Relaxed point defects in Bi2O3 (P21/c)

Each is one defect in a periodic cell, named by the atoms that it adds and removes. Nearby atoms may have rearranged, and its site needn't be the most stable one. Unless it was free, the lattice is the bulk crystal's, which may come from another functional.

One O vacancy (Bi24O35, charge -2), loosely relaxed in r2SCAN:
59
Lattice="5.8686 -8.2238 0.0057 2.9336 8.2238 -6.9177 2.935 8.2238 6.9234" pbc="T T T"
Bi 4.886 8.027 -5.374
Bi 5.248 3.874 -4.925
O 5.418 5.986 -4.568
Bi 7.779 1.592 -4.366
O 3.145 4.172 -4.394
O 8.742 -0.155 -3.56
O 5.969 0.252 -3.404
O 5.943 8.528 -3.403
O 5.456 3.682 -2.607
Bi 6.643 6.629 -2.634
O 5.375 11.934 -2.568
Bi 6.816 -1.514 -2.529
O 2.584 2.325 -2.115
O 8.38 2.471 -2.002
Bi 3.459 4.356 -1.898
Bi 9.355 4.47 -1.786
O 4.817 -1.694 -1.686
Bi 3.853 0.314 -1.576
Bi 3.841 8.623 -1.533
O 10.764 6.534 -1.398
O 4.787 6.595 -1.406
Bi 6.463 10.825 -0.957
Bi 6.413 -5.681 -0.894
O 1.953 -0.453 -0.91
O 7.762 -0.315 -0.9
Bi 6.411 2.573 -0.911
O 7.811 7.699 -0.874
O 1.7 4.182 -0.308
O 7.355 4.325 -0.106
O 7.232 12.613 -0.076
O 4.592 3.877 0.025
O 4.7 -4.412 0.111
O 4.447 12.104 0.088
O 3.969 8.675 0.809
O 3.912 0.494 0.863
Bi 5.399 5.663 0.896
O 9.829 8.665 0.864
Bi 5.388 13.808 0.993
O 6.876 1.678 1.411
O 6.928 9.854 1.43
Bi 7.903 -0.344 1.484
O 0.895 1.899 1.459
Bi 7.932 7.871 1.502
Bi 5.528 -2.855 1.576
Bi 2.304 3.898 1.917
O 3.493 5.85 1.932
Bi 8.237 3.765 1.969
O 9.268 5.763 2.031
Bi 4.91 1.512 2.528
Bi 4.989 9.787 2.513
O 6.349 4.554 2.61
O 5.784 -0.312 3.353
O 5.796 7.978 3.363
O 8.868 0.225 3.54
O 8.425 3.708 4.335
Bi 3.906 6.711 4.352
O 5.459 2.442 4.955
Bi 6.601 4.51 5.142
Bi 6.741 0.276 5.34

One O vacancy (Bi24O35, charge -4), loosely relaxed in r2SCAN:
59
Lattice="5.8686 -8.2238 0.0057 2.9336 8.2238 -6.9177 2.935 8.2238 6.9234" pbc="T T T"
Bi 4.896 8.015 -5.401
Bi 5.398 3.907 -4.947
O 5.544 6.01 -4.537
Bi 7.795 1.56 -4.375
O 3.261 4.223 -4.373
O 2.881 8.048 -3.528
O 5.94 0.191 -3.369
O 5.909 8.634 -3.441
O 5.51 3.711 -2.626
Bi 6.724 6.794 -2.635
Bi 6.803 -1.561 -2.486
O 5.409 12.02 -2.542
O 2.738 2.313 -2.203
O 8.388 2.498 -2.01
Bi 3.488 4.353 -1.949
Bi 9.343 4.574 -1.841
O 4.854 -1.738 -1.586
Bi 3.871 0.274 -1.569
Bi 3.809 8.614 -1.492
O 4.776 6.613 -1.39
O 10.755 6.641 -1.377
Bi 6.371 -5.697 -0.939
O 1.953 -0.492 -0.93
O 7.731 -0.344 -0.876
Bi 6.425 2.59 -0.938
Bi 6.381 10.89 -0.933
O 7.825 7.824 -0.822
O 1.671 4.185 -0.354
O 4.445 -4.946 -0.213
O 7.29 4.356 -0.113
O 7.319 12.636 -0.097
O 4.582 3.863 -0.006
O 4.597 12.011 0.191
O 3.878 0.533 0.842
O 3.93 8.659 0.843
Bi 5.378 5.663 0.853
O 9.846 8.563 0.922
Bi 5.402 13.783 1.013
O 6.857 1.712 1.411
O 0.849 1.816 1.38
Bi 7.93 7.828 1.536
O 6.984 9.832 1.475
Bi 7.841 -0.343 1.551
Bi 2.278 3.872 1.839
Bi 8.232 3.737 1.934
O 3.45 5.818 1.877
O 9.281 5.733 2.028
Bi 5.579 -3.052 2.094
Bi 4.882 1.681 2.524
O 6.33 4.51 2.548
Bi 5.051 9.81 2.514
O 5.749 -0.052 3.45
O 5.778 7.96 3.36
O 8.834 0.236 3.549
O 8.441 3.715 4.245
Bi 3.852 6.705 4.351
O 5.322 2.499 4.783
Bi 6.545 4.43 5.108
Bi 6.741 0.419 5.394

One O vacancy (Bi24O35, charge -3, atomic moments summing to 0.8 μB), loosely relaxed in r2SCAN:
59
Lattice="5.8686 -8.2238 0.0057 2.9336 8.2238 -6.9177 2.935 8.2238 6.9234" pbc="T T T"
Bi 4.891 8.023 -5.381
Bi 5.302 3.89 -4.938
O 5.49 6.002 -4.545
Bi 7.785 1.569 -4.364
O 3.193 4.207 -4.398
O 2.879 8.058 -3.544
O 5.953 0.218 -3.376
O 5.928 8.585 -3.415
O 5.48 3.689 -2.626
Bi 6.678 6.721 -2.629
O 5.393 11.972 -2.565
Bi 6.804 -1.542 -2.501
O 2.675 2.309 -2.172
O 8.388 2.484 -2.012
Bi 3.462 4.343 -1.922
Bi 9.346 4.509 -1.813
O 4.843 -1.725 -1.612
Bi 3.862 0.285 -1.564
Bi 3.83 8.618 -1.516
O 4.79 6.608 -1.419
O 10.745 6.591 -1.396
Bi 6.363 -5.689 -0.901
O 1.957 -0.488 -0.913
O 7.753 -0.338 -0.885
Bi 6.414 2.586 -0.928
Bi 6.416 10.862 -0.947
O 7.819 7.773 -0.841
O 1.694 4.17 -0.335
O 4.547 -4.717 -0.074
O 7.335 4.342 -0.13
O 7.264 12.633 -0.09
O 4.594 3.871 0
O 4.506 12.086 0.102
O 3.955 8.665 0.824
O 3.894 0.525 0.862
Bi 5.399 5.664 0.866
O 9.84 8.608 0.904
Bi 5.38 13.814 0.99
O 6.867 1.694 1.408
O 0.868 1.87 1.428
Bi 7.881 -0.338 1.518
Bi 7.93 7.85 1.525
O 6.96 9.849 1.47
Bi 5.595 -2.946 1.875
Bi 2.32 3.884 1.878
O 3.486 5.833 1.9
Bi 8.237 3.748 1.952
O 9.27 5.749 2.029
Bi 4.906 1.611 2.533
O 6.332 4.52 2.543
Bi 5.018 9.794 2.53
O 5.778 -0.151 3.416
O 5.784 7.96 3.369
O 8.858 0.233 3.547
O 8.419 3.701 4.275
Bi 3.879 6.706 4.35
O 5.374 2.467 4.865
Bi 6.569 4.464 5.143
Bi 6.742 0.356 5.367

One O vacancy (Bi24O35, charge -1, atomic moments summing to 0.7 μB), loosely relaxed in r2SCAN:
59
Lattice="5.8686 -8.2238 0.0057 2.9336 8.2238 -6.9177 2.935 8.2238 6.9234" pbc="T T T"
Bi 4.971 7.924 -5.395
Bi 5.286 3.847 -4.964
O 6.096 5.892 -4.856
Bi 7.83 1.513 -4.397
O 3.305 4.457 -4.318
O 2.866 7.994 -3.54
O 5.956 0.233 -3.397
O 5.954 8.513 -3.404
O 5.429 3.745 -2.602
Bi 6.761 6.701 -2.581
Bi 6.781 -1.537 -2.495
O 5.411 11.911 -2.521
O 2.532 2.425 -2.023
O 8.376 2.468 -2.016
Bi 3.495 4.428 -1.898
Bi 9.375 4.445 -1.786
O 4.8 -1.684 -1.57
Bi 3.836 8.586 -1.561
Bi 3.844 0.325 -1.549
O 4.826 6.59 -1.482
O 10.717 6.551 -1.41
Bi 6.4 -5.663 -0.917
O 1.93 -0.419 -0.887
O 7.779 -0.364 -0.879
Bi 6.409 2.594 -0.931
O 7.781 7.791 -0.87
Bi 6.453 10.793 -0.902
O 7.252 -3.891 -0.112
O 7.36 4.343 -0.127
O 4.495 -4.473 0.031
O 4.562 3.875 0.041
O 7.218 12.602 -0.047
O 4.439 12.124 0.103
O 3.917 0.491 0.847
O 3.956 8.655 0.847
Bi 5.367 5.642 0.924
O 9.83 8.602 0.871
Bi 5.347 13.88 0.968
Bi 5.495 -2.902 1.26
O 6.877 1.666 1.381
O 0.955 1.753 1.438
Bi 7.881 -0.335 1.499
Bi 7.913 7.872 1.538
O 6.906 9.868 1.466
Bi 8.246 3.76 1.945
Bi 2.322 3.836 2.036
O 3.485 5.81 2.007
O 9.248 5.764 2.03
Bi 4.902 1.554 2.521
Bi 4.942 9.737 2.528
O 6.328 4.505 2.566
O 5.789 -0.275 3.372
O 5.775 7.967 3.384
O 8.869 0.252 3.538
O 8.378 3.713 4.315
Bi 3.874 6.713 4.368
O 5.412 2.446 4.925
Bi 6.503 4.482 5.062
Bi 6.746 0.318 5.347

One O vacancy (Bi48O71), loosely relaxed in r2SCAN:
119
Lattice="0.0014 0 13.8411 8.8022 -8.2238 -6.912 8.8022 8.2238 -6.912" pbc="T T T"
O 14.675 0.232 -10.266
Bi 15.619 -1.487 -9.451
Bi 12.324 -3.738 -8.846
Bi 12.299 4.468 -8.829
Bi 12.637 0.337 -8.447
O 13.637 -1.662 -8.329
O 10.705 -0.382 -7.779
O 16.575 -0.385 -7.762
O 10.202 -3.806 -7.01
O 10.196 4.365 -6.98
O 13.292 3.866 -6.851
Bi 8.248 -2.562 -5.988
Bi 14.171 -2.601 -6.004
O 12.75 0.409 -6.041
Bi 8.302 5.628 -5.987
O 9.822 1.651 -5.467
O 15.699 1.665 -5.484
Bi 10.832 -0.314 -5.366
Bi 16.71 -0.323 -5.359
Bi 11.194 -4.386 -5.019
Bi 11.174 3.787 -4.988
O 6.322 -2.452 -4.889
O 12.194 -2.494 -4.901
O 6.345 5.765 -4.912
Bi 8.045 -6.678 -4.504
O 9.247 -3.726 -4.363
Bi 7.862 1.518 -4.38
Bi 13.748 1.535 -4.4
O 9.253 4.508 -4.323
O 8.724 -0.244 -3.521
O 14.601 -0.223 -3.528
O 8.687 7.945 -3.504
O 5.951 0.275 -3.387
O 11.822 0.276 -3.388
O 5.421 -4.471 -2.594
O 11.302 -4.496 -2.623
O 5.421 3.71 -2.59
O 11.288 3.717 -2.579
Bi 6.787 -1.493 -2.515
Bi 12.69 -1.473 -2.507
O 8.399 -5.734 -2.04
O 8.351 2.474 -2.001
O 14.225 2.474 -2.011
Bi 9.393 -3.747 -1.935
Bi 9.381 4.467 -1.912
Bi 3.812 0.369 -1.522
Bi 9.702 0.359 -1.532
Bi 15.574 0.368 -1.533
O 4.831 -1.622 -1.43
O 10.736 -1.622 -1.434
Bi 6.433 -5.618 -0.991
O 1.888 -0.359 -0.86
O 7.791 -0.388 -0.86
O 13.664 -0.366 -0.869
Bi 6.404 2.605 -0.929
Bi 12.275 2.607 -0.914
O 7.278 -3.861 -0.093
O 13.134 -3.84 -0.071
O 7.236 4.38 -0.058
O 10.363 -4.331 0.051
O 4.464 3.868 0.08
O 10.359 3.865 0.076
Bi 5.318 -2.59 0.932
Bi 11.214 -2.568 0.931
O 9.816 0.425 0.875
O 15.693 0.435 0.878
O 3.905 0.479 0.87
Bi 11.227 5.617 0.946
O 6.887 1.659 1.448
Bi 7.91 -0.333 1.547
O 12.768 1.669 1.481
Bi 13.796 -0.317 1.592
Bi 1.969 -0.234 1.565
Bi 8.236 -4.44 1.871
Bi 8.243 3.783 1.933
O 9.259 -2.45 2.007
O 3.386 -2.447 2.027
O 9.264 5.768 2.022
Bi 4.939 1.538 2.53
Bi 10.806 1.526 2.542
O 6.346 -3.689 2.584
O 12.215 -3.671 2.591
O 6.335 4.528 2.595
O 12.196 4.508 2.608
O 5.773 -0.235 3.388
O 11.64 -0.248 3.408
O 8.891 -7.942 3.534
O 3 0.294 3.545
O 8.877 0.268 3.538
O 8.343 -4.553 4.341
O 8.357 3.71 4.332
Bi 3.85 -1.49 4.377
Bi 9.737 -1.493 4.401
Bi 9.737 6.741 4.4
O 11.278 -5.737 4.896
O 5.431 2.475 4.913
O 11.296 2.474 4.912
Bi 6.423 -3.763 5.004
Bi 6.449 4.468 5.007
Bi 0.884 0.352 5.383
Bi 6.757 0.35 5.382
O 1.903 -1.644 5.473
O 7.776 -1.644 5.479
O 7.777 6.595 5.469
Bi 9.342 -5.56 5.962
Bi 3.473 2.622 5.978
Bi 9.342 2.603 5.996
O 4.856 -0.405 6.057
O 4.343 -3.862 6.851
O 7.427 -4.336 6.98
O 7.431 3.871 6.988
O 1.012 0.424 7.783
O 6.889 0.407 7.795
O 3.958 1.661 8.348
Bi 4.97 -0.327 8.463
Bi 5.312 3.795 8.824
Bi 5.326 -4.471 8.872
Bi 2.008 1.528 9.439
O 2.853 -0.232 10.318

One O vacancy (Bi24O35, charge +2), relaxed in HSE06:
59
Lattice="5.8686 -8.2238 0.0057 2.9336 8.2238 -6.9177 2.935 8.2238 6.9234" pbc="T T T"
Bi 5.163 7.715 -5.354
Bi 5.225 3.75 -5.067
O 6.155 5.857 -5.03
O 3.349 4.464 -4.37
Bi 7.72 1.379 -4.21
O 2.907 7.949 -3.497
O 6.049 0.333 -3.358
O 5.996 8.431 -3.39
O 5.4 11.924 -2.651
O 5.409 3.691 -2.6
Bi 6.825 -1.528 -2.475
Bi 6.845 6.738 -2.447
O 2.433 2.533 -1.996
O 8.271 2.452 -2.049
Bi 9.365 4.416 -1.952
Bi 3.535 4.458 -1.957
O 4.901 -1.587 -1.468
Bi 3.819 0.342 -1.53
Bi 3.852 8.518 -1.479
O 4.921 6.594 -1.397
O 10.714 6.59 -1.433
Bi 6.384 -5.495 -0.976
Bi 6.389 10.833 -0.98
Bi 6.363 2.613 -0.929
O 1.982 -0.485 -0.822
O 7.827 -0.468 -0.845
O 7.815 7.824 -0.83
O 7.203 -3.739 -0.083
O 7.225 4.356 -0.054
O 7.248 12.557 -0.098
O 4.457 -4.292 0.031
O 4.471 12.098 0.009
O 4.438 3.883 0.064
Bi 5.36 -2.586 0.879
O 4.025 0.364 0.891
Bi 5.351 5.577 0.949
O 3.949 8.617 0.902
O 9.797 8.624 0.923
Bi 5.287 13.84 0.924
O 6.906 9.891 1.432
O 6.903 1.638 1.47
Bi 7.89 7.893 1.49
Bi 7.905 -0.299 1.588
Bi 8.233 3.781 1.883
Bi 2.371 3.864 1.915
O 9.227 5.761 1.989
O 3.386 5.683 2.055
O 6.302 -3.7 2.544
Bi 4.951 9.729 2.529
Bi 4.976 1.518 2.553
O 6.33 4.459 2.588
O 5.81 8.011 3.43
O 5.828 -0.203 3.464
O 3.029 8.477 3.552
O 8.351 3.698 4.356
Bi 3.862 6.734 4.435
O 5.417 2.486 4.899
Bi 6.4 4.444 4.988
Bi 6.804 0.344 5.401

One O vacancy (Bi24O35, charge +1, atomic moments summing to 0.6 μB), relaxed in HSE06:
59
Lattice="5.8686 -8.2238 0.0057 2.9336 8.2238 -6.9177 2.935 8.2238 6.9234" pbc="T T T"
Bi 5.098 7.75 -5.344
Bi 5.249 3.751 -5.027
O 6.184 5.849 -5.014
Bi 7.877 1.448 -4.366
O 3.349 4.465 -4.348
O 2.858 7.924 -3.471
O 6.021 0.28 -3.41
O 5.967 8.44 -3.389
O 5.411 3.723 -2.596
O 5.415 11.945 -2.626
Bi 6.826 -1.49 -2.506
Bi 6.825 6.735 -2.46
O 8.344 2.477 -2.051
O 2.448 2.514 -1.985
Bi 9.381 4.444 -1.937
Bi 3.518 4.453 -1.926
Bi 3.823 0.327 -1.523
Bi 3.833 8.534 -1.504
O 4.87 -1.614 -1.435
O 4.9 6.597 -1.397
O 10.725 6.597 -1.429
Bi 6.41 2.603 -0.988
Bi 6.392 10.835 -0.961
Bi 6.385 -5.533 -0.948
O 1.955 -0.457 -0.829
O 7.801 -0.425 -0.844
O 7.808 7.812 -0.849
O 7.214 -3.783 -0.063
O 7.24 4.337 -0.064
O 7.249 12.559 -0.081
O 4.465 -4.31 0.044
O 4.482 12.098 0.029
O 4.453 3.865 0.064
Bi 5.331 -2.576 0.891
O 3.98 0.377 0.894
Bi 5.352 5.572 0.942
O 3.94 8.639 0.898
O 9.797 8.645 0.886
Bi 5.312 13.828 0.943
O 6.884 1.627 1.448
O 6.9 9.886 1.452
Bi 7.906 -0.307 1.573
Bi 7.914 7.908 1.556
Bi 2.35 3.845 1.922
Bi 8.234 3.77 1.886
O 3.393 5.688 2.041
O 9.243 5.736 1.99
Bi 4.964 1.515 2.534
Bi 4.947 9.729 2.539
O 6.309 -3.669 2.572
O 6.336 4.467 2.585
O 5.806 -0.212 3.433
O 5.803 8.004 3.432
O 3.028 8.472 3.54
O 8.34 3.667 4.356
Bi 3.86 6.732 4.431
O 5.41 2.481 4.907
Bi 6.417 4.436 4.991
Bi 6.777 0.34 5.399

One O vacancy (Bi24O35), relaxed in HSE06:
59
Lattice="5.8686 -8.2238 0.0057 2.9336 8.2238 -6.9177 2.935 8.2238 6.9234" pbc="T T T"
Bi 4.892 7.969 -5.337
Bi 5.316 3.75 -4.981
O 6.321 5.722 -4.894
Bi 8.051 1.513 -4.502
O 3.38 4.456 -4.334
O 8.681 -0.28 -3.477
O 5.894 0.231 -3.368
O 5.923 8.484 -3.38
O 5.423 3.731 -2.586
O 5.44 11.959 -2.602
Bi 6.786 -1.466 -2.503
Bi 6.78 6.733 -2.524
O 2.475 2.495 -2.014
O 8.399 2.489 -2.022
Bi 3.514 4.449 -1.922
Bi 9.402 4.459 -1.923
Bi 3.806 0.323 -1.505
Bi 3.813 8.548 -1.519
O 4.818 -1.643 -1.397
O 4.857 6.591 -1.425
O 10.73 6.598 -1.428
Bi 6.414 -5.568 -0.963
Bi 6.444 2.593 -1.004
O 1.869 -0.355 -0.86
O 7.771 -0.388 -0.854
O 7.804 7.788 -0.87
Bi 6.409 10.84 -0.941
O 7.273 -3.854 -0.06
O 7.257 4.332 -0.07
O 7.27 12.561 -0.055
O 4.499 -4.344 0.045
O 4.499 12.098 0.042
O 4.478 3.862 0.057
O 3.891 0.433 0.897
Bi 5.363 5.579 0.928
O 3.924 8.645 0.882
O 9.819 8.661 0.881
Bi 5.299 -2.593 0.951
Bi 5.364 13.81 0.964
O 6.862 1.614 1.429
O 6.872 9.842 1.442
Bi 7.896 -0.315 1.556
Bi 7.938 7.913 1.584
Bi 2.385 3.83 1.918
Bi 8.243 3.774 1.891
O 3.41 5.704 2.02
O 9.279 5.711 2.013
Bi 4.936 1.5 2.512
Bi 4.947 9.718 2.524
O 6.334 -3.725 2.574
O 6.349 4.493 2.58
O 5.775 -0.235 3.397
O 5.78 7.99 3.432
O 8.877 0.24 3.521
O 8.349 3.665 4.343
Bi 3.862 6.747 4.43
O 5.417 2.472 4.923
Bi 6.439 4.43 5.007
Bi 6.748 0.324 5.392

One O vacancy (Bi24O35, charge -1, atomic moments summing to 0.7 μB), relaxed in HSE06:
59
Lattice="5.8686 -8.2238 0.0057 2.9336 8.2238 -6.9177 2.935 8.2238 6.9234" pbc="T T T"
Bi 5.315 3.735 -4.948
O 6.375 5.648 -4.808
Bi 7.915 1.59 -4.491
O 3.357 4.452 -4.308
O 8.624 -0.214 -3.475
O 5.847 0.197 -3.376
O 5.946 8.515 -3.374
O 5.403 3.715 -2.577
Bi 6.746 6.735 -2.552
O 5.435 11.967 -2.586
Bi 6.803 -1.478 -2.546
O 2.473 2.489 -2.022
O 8.397 2.518 -2.011
Bi 3.489 4.44 -1.912
Bi 9.41 4.49 -1.899
Bi 3.791 8.567 -1.556
Bi 3.858 0.281 -1.522
O 4.807 -1.69 -1.448
O 4.82 6.597 -1.447
O 10.745 6.613 -1.421
Bi 6.451 2.601 -0.989
Bi 6.429 -5.601 -0.926
O 7.756 -0.371 -0.858
O 1.891 -0.331 -0.892
O 7.8 7.767 -0.871
Bi 6.395 10.844 -0.934
O 7.295 -3.879 -0.06
O 7.267 4.338 -0.063
O 7.255 12.577 -0.057
O 4.496 -4.35 0.064
O 4.487 3.849 0.066
O 4.502 12.109 0.051
O 4.117 0.189 0.871
Bi 5.355 5.586 0.924
O 3.932 8.646 0.872
O 9.748 8.687 0.881
Bi 5.273 -2.571 0.977
Bi 5.418 13.834 0.972
O 6.907 1.629 1.44
O 6.849 9.824 1.445
Bi 7.909 -0.32 1.536
Bi 1.951 -0.015 1.505
Bi 7.896 7.884 1.564
Bi 2.376 3.816 1.928
Bi 8.257 3.795 1.909
O 3.427 5.721 2.024
O 9.294 5.741 2.036
Bi 4.933 1.437 2.454
Bi 4.936 9.715 2.534
O 6.337 -3.707 2.586
O 6.362 4.526 2.58
O 5.795 -0.252 3.398
O 5.777 7.978 3.417
O 8.88 0.237 3.515
O 8.351 3.634 4.358
Bi 3.871 6.749 4.419
O 5.406 2.455 4.928
Bi 6.448 4.408 5.021
Bi 6.724 0.334 5.39

One O vacancy (Bi24O35, charge -2), loosely relaxed in HSE06:
59
Lattice="5.8686 -8.2238 0.0057 2.9336 8.2238 -6.9177 2.935 8.2238 6.9234" pbc="T T T"
Bi 5.342 3.729 -4.973
O 6.368 5.645 -4.848
Bi 7.925 1.47 -4.524
O 3.419 4.494 -4.324
O 8.489 -0.289 -3.361
O 5.955 8.579 -3.38
O 5.722 0.109 -3.3
O 5.429 3.697 -2.582
Bi 6.709 6.783 -2.589
O 5.45 11.984 -2.561
Bi 6.785 -1.53 -2.527
O 2.458 2.518 -2.111
O 8.425 2.52 -1.942
Bi 3.516 4.445 -1.931
Bi 9.407 4.511 -1.909
Bi 3.896 0.243 -1.489
O 4.8 6.604 -1.458
Bi 3.746 8.562 -1.508
O 4.72 -1.755 -1.434
O 10.724 6.624 -1.435
Bi 6.472 2.605 -0.969
Bi 6.455 -5.588 -0.944
O 1.861 -0.307 -0.906
O 7.769 7.761 -0.868
Bi 6.369 10.84 -0.936
O 7.728 -0.388 -0.793
O 7.359 -3.881 -0.101
O 7.276 4.352 -0.062
O 4.504 -4.364 0.031
O 7.263 12.561 -0.049
O 4.504 3.859 0.055
O 4.5 12.156 0.059
O 4.647 -0.045 0.763
Bi 5.254 -2.508 0.946
Bi 5.36 5.608 0.917
O 3.925 8.62 0.871
O 9.698 8.62 0.916
Bi 5.435 13.88 0.973
Bi 1.818 0.252 1.391
Bi 7.876 -0.302 1.549
O 6.996 1.694 1.487
O 6.855 9.795 1.492
Bi 7.839 7.85 1.609
Bi 2.39 3.835 1.911
Bi 8.264 3.792 1.915
O 3.455 5.756 2.024
O 9.35 5.764 2.114
Bi 4.888 1.342 2.325
O 6.365 -3.701 2.598
O 6.381 4.57 2.568
Bi 4.926 9.707 2.563
O 5.797 -0.246 3.424
O 5.756 7.957 3.42
O 8.887 0.264 3.53
O 8.327 3.625 4.343
Bi 3.86 6.76 4.407
O 5.373 2.427 4.963
Bi 6.415 4.384 5.039
Bi 6.688 0.352 5.383

One O vacancy (Bi24O35, charge -3, atomic moments summing to 0.7 μB), loosely relaxed in HSE06:
59
Lattice="5.8686 -8.2238 0.0057 2.9336 8.2238 -6.9177 2.935 8.2238 6.9234" pbc="T T T"
Bi 5.347 3.734 -4.995
O 6.361 5.65 -4.854
Bi 7.944 1.529 -4.442
O 3.426 4.495 -4.329
O 8.453 -0.324 -3.368
O 5.703 0.078 -3.262
O 6.051 8.602 -3.256
O 5.431 3.675 -2.584
Bi 6.753 6.773 -2.569
O 5.468 11.993 -2.562
Bi 6.787 -1.57 -2.53
O 2.503 2.478 -2.108
O 8.419 2.511 -1.917
Bi 3.521 4.424 -1.942
Bi 9.42 4.505 -1.9
Bi 3.881 0.209 -1.464
O 4.814 6.582 -1.474
Bi 3.752 8.538 -1.543
O 4.71 -1.79 -1.389
O 10.743 6.606 -1.427
Bi 6.476 -5.643 -0.946
O 1.89 -0.436 -0.941
Bi 6.456 2.613 -0.927
Bi 6.375 10.826 -0.947
O 7.737 -0.415 -0.801
O 7.826 7.71 -0.839
O 7.339 -3.893 -0.117
O 7.251 4.383 -0.081
O 4.49 -4.366 0.028
O 4.501 3.857 0.046
O 7.261 12.545 -0.046
O 4.506 12.17 0.058
O 4.682 -0.027 0.771
Bi 5.24 -2.503 0.931
Bi 5.341 5.629 0.89
O 3.924 8.643 0.85
O 9.708 8.673 0.951
Bi 5.446 13.893 0.964
Bi 1.634 0.489 1.34
Bi 7.864 -0.275 1.537
O 7.004 1.736 1.499
O 6.853 9.798 1.477
Bi 7.864 7.85 1.614
Bi 2.368 3.835 1.88
Bi 8.232 3.804 1.947
O 3.413 5.792 1.944
O 9.366 5.797 2.103
Bi 4.841 1.307 2.379
O 6.338 4.6 2.547
Bi 4.926 9.703 2.549
O 6.347 -3.716 2.598
O 5.844 -0.255 3.443
O 5.758 7.948 3.38
O 3.03 8.492 3.522
O 8.293 3.701 4.273
Bi 3.867 6.731 4.361
O 5.387 2.404 4.991
Bi 6.417 4.391 5.037
Bi 6.722 0.347 5.417

One O vacancy (Bi24O35, charge -4), loosely relaxed in HSE06:
59
Lattice="5.8686 -8.2238 0.0057 2.9336 8.2238 -6.9177 2.935 8.2238 6.9234" pbc="T T T"
Bi 5.342 3.741 -4.988
O 6.382 5.647 -4.815
Bi 7.915 1.604 -4.369
O 3.424 4.515 -4.326
O 8.433 -0.295 -3.372
O 5.678 0.041 -3.231
O 6.136 8.575 -3.095
O 5.415 3.66 -2.589
Bi 6.793 -1.603 -2.547
Bi 6.787 6.706 -2.521
O 5.487 11.983 -2.544
O 2.552 2.416 -2.089
O 8.433 2.499 -1.88
Bi 3.51 4.393 -1.945
Bi 9.439 4.495 -1.877
Bi 3.752 8.534 -1.571
O 4.802 6.555 -1.509
O 4.79 -1.819 -1.374
Bi 3.884 0.148 -1.444
O 10.773 6.594 -1.408
Bi 6.486 -5.709 -0.953
O 2.016 -0.736 -0.988
Bi 6.439 2.619 -0.887
Bi 6.39 10.809 -0.93
O 7.748 -0.443 -0.807
O 7.878 7.649 -0.805
O 7.321 -3.923 -0.111
O 7.224 4.426 -0.142
O 4.453 -4.347 0.028
O 4.503 3.864 0.037
O 7.254 12.541 -0.033
O 4.52 12.185 0.067
O 4.687 -0.054 0.794
Bi 5.315 5.677 0.848
O 3.913 8.695 0.837
Bi 5.258 -2.52 0.942
Bi 5.473 13.922 0.937
O 9.675 8.753 0.979
Bi 1.52 0.682 1.263
Bi 7.847 -0.224 1.513
O 7 1.797 1.455
O 6.837 9.814 1.475
Bi 7.871 7.852 1.622
O 3.362 5.863 1.814
Bi 2.373 3.83 1.867
Bi 8.189 3.848 1.949
O 9.372 5.856 2.058
Bi 4.735 1.25 2.431
O 6.273 4.642 2.5
O 6.35 -3.728 2.61
Bi 4.916 9.719 2.551
O 5.736 7.945 3.339
O 5.862 -0.265 3.459
O 8.901 0.283 3.545
O 8.247 3.85 4.18
Bi 3.87 6.694 4.287
O 5.411 2.404 5.02
Bi 6.411 4.43 5.043
Bi 6.743 0.34 5.437

One interstitial Na atom (Bi24NaO36, charge -1), loosely relaxed in r2SCAN:
61
Lattice="5.8686 -8.2238 0.0057 2.9336 8.2238 -6.9177 2.935 8.2238 6.9234" pbc="T T T"
Bi 4.973 7.821 -5.397
Bi 5.2 3.653 -4.867
O 6.312 5.697 -4.939
Bi 7.967 1.72 -4.516
O 3.273 4.437 -4.248
O 8.63 -0.156 -3.585
O 5.874 1.484 -3.587
O 5.917 8.419 -3.426
Bi 6.725 -1.64 -2.569
Bi 6.722 6.607 -2.578
O 5.449 12.074 -2.583
O 5.499 4.04 -2.548
O 8.355 2.534 -2.101
O 2.613 2.441 -1.941
Bi 9.371 4.543 -1.948
Bi 3.416 4.533 -1.831
Bi 3.654 8.644 -1.673
Bi 3.862 0.235 -1.441
O 10.749 6.521 -1.402
O 4.843 6.707 -1.365
Bi 9.616 8.488 -1.447
O 4.795 -1.808 -1.319
Bi 6.353 2.582 -1.17
Bi 6.481 -5.716 -0.91
O 1.922 -0.432 -0.87
O 7.672 -0.322 -0.912
O 7.778 7.615 -0.889
Bi 6.328 10.914 -0.934
O 7.334 -3.936 -0.053
O 7.239 4.243 -0.061
O 7.218 12.612 -0.074
O 4.452 12.082 0.022
O 4.559 -4.488 0.096
O 4.457 3.795 0.124
Na 5.941 8.171 0.14
Bi 5.315 -2.648 0.947
O 4.004 0.249 0.886
O 9.933 8.606 0.943
O 3.915 8.757 0.897
Bi 5.452 5.443 0.99
Bi 5.3 13.82 0.975
O 1.255 1.635 1.308
O 6.692 9.914 1.384
Bi 7.931 -0.364 1.527
O 6.879 1.562 1.466
Bi 8.24 3.611 1.869
Bi 2.444 3.746 1.911
O 9.22 5.608 1.986
O 3.472 5.734 2.033
Bi 8.158 8 2.118
Bi 4.954 1.418 2.544
O 6.36 -3.772 2.598
O 6.314 4.31 2.616
Bi 4.913 9.78 2.663
O 5.81 -0.332 3.398
O 5.863 7.995 3.422
O 3.028 8.394 3.535
O 8.389 3.618 4.321
Bi 3.86 6.633 4.401
O 5.405 2.363 4.955
Bi 6.483 4.32 5.047
